Relaxed structures: P63/mmc Mg(0001) on Fm-3m Na2Se(110)

15 cells of Mg(0001) on 4 of Na2Se(110), with [11-20] along [1-10]; the film is strained by +1.1% and −1.0% in the plane and +0.1% along its normal. The learned potential PET-MAD placed the film on the substrate, for up to three pairs of terminations. DFT then relaxed up to 6 Å on each side of the interface, with the rest of the substrate held and the rest of the film rigid, and the same atoms of each slab alone.

The interface (Mg75Na64Se32), relaxed in r2SCAN+rVV10:
171
Lattice="-9.5255 0 0 -4.7628 -13.4711 0 0 0 43.2" pbc="T T F"
Na -9.521 -11.647 6.643
Na -4.759 -11.647 6.643
Na -9.521 -4.911 6.643
Na -4.759 -4.911 6.643
Se -11.902 -10.106 6.65
Se -7.139 -10.106 6.65
Na -9.521 -8.567 6.65
Na -4.758 -8.567 6.65
Se -7.139 -3.371 6.65
Se -2.377 -3.371 6.65
Na -9.521 -1.831 6.65
Na -4.758 -1.831 6.65
Se -9.527 -6.735 8.89
Se -4.764 -6.735 8.89
Se -4.764 0.001 8.89
Se -0.001 0.001 8.89
Na -11.907 -11.774 8.979
Na -7.144 -11.774 8.979
Na -11.909 -8.434 8.975
Na -7.146 -8.434 8.975
Na -7.144 -5.038 8.979
Na -2.382 -5.038 8.979
Na -7.146 -1.699 8.975
Na -2.384 -1.699 8.975
Na -9.525 -11.787 11.341
Na -4.763 -11.787 11.341
Se -11.907 -10.103 11.341
Se -7.144 -10.103 11.341
Na -9.525 -8.419 11.341
Na -4.763 -8.419 11.341
Na -9.525 -5.052 11.341
Na -4.763 -5.052 11.341
Se -7.144 -3.368 11.341
Se -2.381 -3.368 11.341
Na -9.525 -1.684 11.341
Na -4.763 -1.684 11.341
Na -11.907 -11.787 13.722
Na -7.144 -11.787 13.722
Na -11.907 -8.419 13.722
Na -7.144 -8.419 13.722
Se -9.525 -6.736 13.722
Se -4.763 -6.736 13.722
Na -7.144 -5.052 13.722
Na -2.381 -5.052 13.722
Na -7.144 -1.684 13.722
Na -2.381 -1.684 13.722
Se -4.763 0 13.722
Se 0 0 13.722
Na -9.525 -11.787 16.103
Na -4.763 -11.787 16.103
Se -11.907 -10.103 16.103
Se -7.144 -10.103 16.103
Na -9.525 -8.419 16.103
Na -4.763 -8.419 16.103
Na -9.525 -5.052 16.103
Na -4.763 -5.052 16.103
Se -7.144 -3.368 16.103
Se -2.381 -3.368 16.103
Na -9.525 -1.684 16.103
Na -4.763 -1.684 16.103
Na -11.907 -11.787 18.485
Na -7.144 -11.787 18.485
Na -11.907 -8.419 18.485
Na -7.144 -8.419 18.485
Se -9.525 -6.736 18.485
Se -4.763 -6.736 18.485
Na -7.144 -5.052 18.485
Na -2.381 -5.052 18.485
Na -7.144 -1.684 18.485
Na -2.381 -1.684 18.485
Se -4.763 0 18.485
Se 0 0 18.485
Na -9.53 -11.745 20.807
Na -4.763 -5.024 20.846
Na -4.77 -1.735 20.799
Na -4.771 -11.784 20.887
Se -11.92 -10.103 20.892
Se -7.128 -10.084 20.869
Na -9.527 -8.435 20.887
Na -4.742 -8.401 20.855
Na -9.503 -5.081 20.874
Se -7.164 -3.373 20.886
Se -2.356 -3.387 20.854
Na -9.53 -1.685 20.88
Se -4.772 -0.017 23.039
Na -7.196 -11.807 23.202
Na -7.047 -8.404 23.235
Se -4.723 -6.651 23.198
Na -2.318 -5.063 23.202
Na -2.426 -1.684 23.189
Na -11.907 -11.835 23.264
Na -11.926 -8.422 23.283
Se -9.494 -6.818 23.303
Na -7.141 -5.048 23.276
Na -7.146 -1.665 23.269
Se -0.056 -0.005 23.306
Mg -4.518 -5.567 25.734
Mg -4.498 -0.1 25.692
Mg -9.271 -8.136 25.796
Mg -1.241 -0.1 25.942
Mg -4.465 -10.825 26.179
Mg -9.224 -2.845 26.211
Mg -10.826 -10.826 26.284
Mg -7.67 -10.836 26.302
Mg -10.84 -5.5 26.276
Mg -6.072 -2.854 26.281
Mg -2.89 -2.868 26.265
Mg -7.625 -0.091 26.296
Mg -6.076 -8.211 26.354
Mg -2.904 -8.197 26.436
Mg -7.637 -5.497 26.423
Mg -2.895 -0.946 28.696
Mg -9.246 -11.779 28.786
Mg -6.052 -11.755 28.77
Mg -12.416 -11.73 28.834
Mg -10.796 -9.053 28.841
Mg -7.678 -9.044 28.837
Mg -9.255 -6.383 28.797
Mg -6.021 -6.351 28.83
Mg -2.915 -6.323 28.819
Mg -4.479 -3.682 28.806
Mg -9.255 -0.972 28.751
Mg -6.028 -0.97 28.784
Mg -4.488 -9.08 28.876
Mg -10.812 -3.658 28.85
Mg -7.654 -3.643 28.886
Mg -10.825 -10.884 31.418
Mg -7.65 -10.884 31.418
Mg -4.474 -10.884 31.418
Mg -12.412 -8.19 31.418
Mg -9.237 -8.19 31.418
Mg -6.062 -8.19 31.418
Mg -10.825 -5.495 31.418
Mg -7.65 -5.495 31.418
Mg -4.474 -5.495 31.418
Mg -9.237 -2.801 31.418
Mg -6.062 -2.801 31.418
Mg -2.887 -2.801 31.418
Mg -7.65 -0.107 31.418
Mg -4.474 -0.107 31.418
Mg -1.299 -0.107 31.418
Mg -12.413 -11.757 34.014
Mg -9.237 -11.757 34.014
Mg -6.062 -11.757 34.014
Mg -10.825 -9.062 34.014
Mg -7.65 -9.062 34.014
Mg -4.475 -9.062 34.014
Mg -9.237 -6.368 34.014
Mg -6.062 -6.368 34.014
Mg -2.887 -6.368 34.014
Mg -7.65 -3.674 34.014
Mg -4.475 -3.674 34.014
Mg -1.299 -3.674 34.014
Mg -9.237 -0.98 34.014
Mg -6.062 -0.98 34.014
Mg -2.887 -0.98 34.014
Mg -10.826 -10.884 36.63
Mg -7.651 -10.884 36.63
Mg -4.476 -10.884 36.63
Mg -12.413 -8.19 36.63
Mg -9.238 -8.19 36.63
Mg -6.063 -8.19 36.63
Mg -10.826 -5.495 36.63
Mg -7.651 -5.495 36.63
Mg -4.476 -5.495 36.63
Mg -9.238 -2.801 36.63
Mg -6.063 -2.801 36.63
Mg -2.888 -2.801 36.63
Mg -7.651 -0.107 36.63
Mg -4.476 -0.107 36.63
Mg -1.3 -0.107 36.63

The strained slab of P63/mmc Mg(0001) alone (Mg75), relaxed in r2SCAN+rVV10:
75
Lattice="-9.5255 0 0 -4.7628 -13.4711 0 0 0 24" pbc="T T F"
Mg -10.825 -10.883 6.791
Mg -7.65 -10.882 6.79
Mg -4.475 -10.881 6.793
Mg -12.414 -8.186 6.791
Mg -9.239 -8.188 6.792
Mg -6.064 -8.187 6.789
Mg -10.827 -5.492 6.789
Mg -7.651 -5.493 6.791
Mg -4.476 -5.493 6.791
Mg -9.239 -2.799 6.791
Mg -6.063 -2.799 6.79
Mg -2.889 -2.801 6.799
Mg -7.65 -0.105 6.791
Mg -4.476 -0.107 6.793
Mg -1.299 -0.105 6.791
Mg -12.411 -11.743 9.408
Mg -9.236 -11.744 9.408
Mg -6.06 -11.744 9.407
Mg -7.649 -9.051 9.406
Mg -10.824 -9.05 9.408
Mg -4.474 -9.047 9.405
Mg -9.238 -6.356 9.407
Mg -6.062 -6.356 9.408
Mg -2.885 -6.354 9.408
Mg -7.647 -3.661 9.408
Mg -4.473 -3.658 9.408
Mg -1.297 -3.66 9.408
Mg -9.236 -0.967 9.408
Mg -6.062 -0.967 9.409
Mg -2.885 -0.965 9.408
Mg -10.822 -10.885 11.999
Mg -7.647 -10.885 11.999
Mg -4.472 -10.885 11.999
Mg -12.41 -8.191 11.999
Mg -9.235 -8.191 11.999
Mg -6.06 -8.191 11.999
Mg -10.822 -5.497 11.999
Mg -7.647 -5.497 11.999
Mg -4.472 -5.497 11.999
Mg -9.235 -2.802 11.999
Mg -6.06 -2.802 11.999
Mg -2.885 -2.802 11.999
Mg -7.647 -0.108 11.999
Mg -4.472 -0.108 11.999
Mg -1.297 -0.108 11.999
Mg -12.41 -11.758 14.595
Mg -9.235 -11.758 14.595
Mg -6.06 -11.758 14.595
Mg -10.823 -9.064 14.595
Mg -7.648 -9.064 14.595
Mg -4.472 -9.064 14.595
Mg -9.235 -6.369 14.595
Mg -6.06 -6.369 14.595
Mg -2.885 -6.369 14.595
Mg -10.823 -3.675 14.595
Mg -7.648 -3.675 14.595
Mg -4.472 -3.675 14.595
Mg -9.235 -0.981 14.595
Mg -6.06 -0.981 14.595
Mg -2.885 -0.981 14.595
Mg -10.824 -10.885 17.211
Mg -7.648 -10.885 17.211
Mg -4.473 -10.885 17.211
Mg -12.411 -8.191 17.211
Mg -9.236 -8.191 17.211
Mg -6.061 -8.191 17.211
Mg -10.824 -5.497 17.211
Mg -7.648 -5.497 17.211
Mg -4.473 -5.497 17.211
Mg -9.236 -2.802 17.211
Mg -6.061 -2.802 17.211
Mg -2.886 -2.802 17.211
Mg -7.648 -0.108 17.211
Mg -4.473 -0.108 17.211
Mg -1.298 -0.108 17.211
